Relaxed crystal structures

Tl3GaF6 (Fm-3m), relaxed in r2SCAN+rVV10:
{"group": "Fm-3m", "cell": {"a": 8.914}, "sites": [["Tl", "4a", 0, 0, 0], ["Tl", "8c", 0.25, 0.25, 0.25], ["Ga", "4b", 0.5, 0.5, 0.5], ["F", "24e", 0.2884, 0, 0]]}

Tl3RhF6 (Fm-3m), relaxed in r2SCAN+rVV10:
{"group": "Fm-3m", "cell": {"a": 8.986}, "sites": [["Tl", "4a", 0, 0, 0], ["Tl", "8c", 0.25, 0.25, 0.25], ["Rh", "4b", 0.5, 0.5, 0.5], ["F", "24e", 0.2802, 0, 0]]}

Rb2PdF6 (Fm-3m), relaxed in r2SCAN+rVV10:
{"group": "Fm-3m", "cell": {"a": 8.411}, "sites": [["Rb", "8c", 0.25, 0.25, 0.25], ["Pd", "4a", 0, 0, 0], ["F", "24e", 0.2278, 0, 0]]}

Tl2PdF6 (Fm-3m), relaxed in r2SCAN+rVV10:
{"group": "Fm-3m", "cell": {"a": 8.416}, "sites": [["Tl", "8c", 0.25, 0.25, 0.25], ["Pd", "4a", 0, 0, 0], ["F", "24e", 0.2279, 0, 0]]}
